Relaxed point defects in MnFeSi (Pnma)

Each is one defect in a periodic cell, named by the atoms that it adds and removes. Nearby atoms may have rearranged, and its site needn't be the most stable one. Unless it was free, the lattice is the bulk crystal's, which may come from another functional.

One Fe vacancy (Fe23Mn24Si24, net moment 118.7 μB), relaxed in r2SCAN:
71
Lattice="-6.3245 0 7.3463 -6.3245 0 -7.3463 6.3245 -9.4803 0" pbc="T T T"
Fe -3.979 -3.954 -6.852
Si -1.601 -7.119 -6.35
Mn 0.283 -8.69 -6.148
Mn -2.849 -5.537 -4.876
Mn -2.898 -2.345 -4.87
Si -4.757 -3.967 -4.668
Si -4.793 -0.638 -4.57
Fe -0.788 -7.114 -4.18
Fe -7.112 -0.786 -4.18
Fe -5.505 -5.538 -3.171
Fe 0.829 -5.534 -3.198
Fe -5.495 -2.366 -3.198
Si -1.521 -8.69 -2.699
Si -1.55 -5.543 -2.688
Si -7.874 -2.358 -2.688
Si -1.569 -2.369 -2.685
Mn -3.461 -7.121 -2.467
Mn -3.462 -3.962 -2.469
Mn -9.785 -0.779 -2.467
Mn -3.462 -0.789 -2.469
Mn -6.634 -7.114 -1.208
Mn -0.304 -7.102 -1.204
Mn -6.629 -3.958 -1.204
Mn -0.304 -3.942 -1.204
Mn -6.628 -0.798 -1.204
Si 1.562 -8.69 -1.061
Si -4.724 -8.69 -0.979
Si -4.723 -5.544 -0.98
Si 1.595 -5.535 -1.008
Si -4.73 -2.365 -1.008
Fe -2.331 -8.69 -0.509
Fe 3.967 -8.69 -0.513
Fe -2.343 -5.538 -0.498
Fe -8.668 -2.362 -0.498
Fe -2.348 -2.361 -0.498
Fe -3.981 -7.121 0.528
Fe 2.338 -7.128 0.49
Fe -3.979 -3.946 0.494
Fe -10.305 -0.779 0.528
Fe -3.986 -0.773 0.49
Si -1.594 -7.112 0.991
Si -7.92 -3.95 0.993
Si -1.595 -3.95 0.993
Si -7.918 -0.788 0.991
Si -1.601 -0.781 0.996
Mn 0.312 -8.69 1.191
Mn -5.993 -5.554 1.235
Mn 0.31 -5.538 1.191
Mn -6.014 -2.362 1.191
Mn 0.332 -2.346 1.235
Mn -2.824 -8.69 2.471
Mn 3.48 -8.69 2.476
Mn -2.898 -5.555 2.476
Mn -2.849 -2.363 2.471
Si 1.574 -7.118 2.681
Si -4.757 -3.934 2.678
Si -4.75 -0.782 2.681
Si -4.793 -7.263 2.777
Fe -0.805 -7.109 3.172
Fe -0.816 -3.956 3.175
Fe -7.14 -3.945 3.175
Fe -7.13 -0.791 3.172
Fe 0.817 -8.69 4.18
Fe -5.505 -2.362 4.175
Si -1.575 -8.69 4.649
Si -1.569 -5.532 4.662
Mn -3.462 -7.111 4.878
Mn -3.462 -3.939 4.877
Mn -6.634 -0.786 6.138
Si -4.723 -2.356 6.366
Fe -2.348 -5.539 6.848
